Relaxed crystal structures

Be3B2O6 (C2), relaxed in r2SCAN:
{"group": "C2", "cell": {"a": 3.843, "b": 10.66, "c": 3.712, "beta": 90.3}, "sites": [["B", "2a", 0, 0, 0], ["B", "2b", 0, 0.1621, 0.5], ["Be", "2a", 0, 0.6597, 0], ["Be", "2a", 0, 0.3419, 0], ["Be", "2b", 0, 0.8431, 0.5], ["O", "4c", 0.2067, 0.0877, 0.242], ["O", "4c", 0.237, 0.2454, 0.7211], ["O", "4c", 0.2782, 0.4206, 0.2141]]}

Be2SiO4 (Cmmm), relaxed in r2SCAN:
{"group": "Cmmm", "cell": {"a": 5.217, "b": 7.5, "c": 2.613}, "sites": [["Si", "2a", 0, 0, 0], ["Be", "4f", 0.25, 0.25, 0.5], ["O", "4h", 0.2266, 0, 0.5], ["O", "4i", 0, 0.233, 0]]}

Be2SiO4 (Imma), relaxed in r2SCAN:
{"group": "Imma", "cell": {"a": 5.178, "b": 5.255, "c": 7.347}, "sites": [["Si", "4a", 0, 0, 0], ["Be", "4d", 0.25, 0.25, 0.75], ["Be", "4e", 0, 0.25, 0.3614], ["O", "8h", 0, -0.0117, 0.2368], ["O", "8i", 0.2352, 0.25, -0.0015]]}
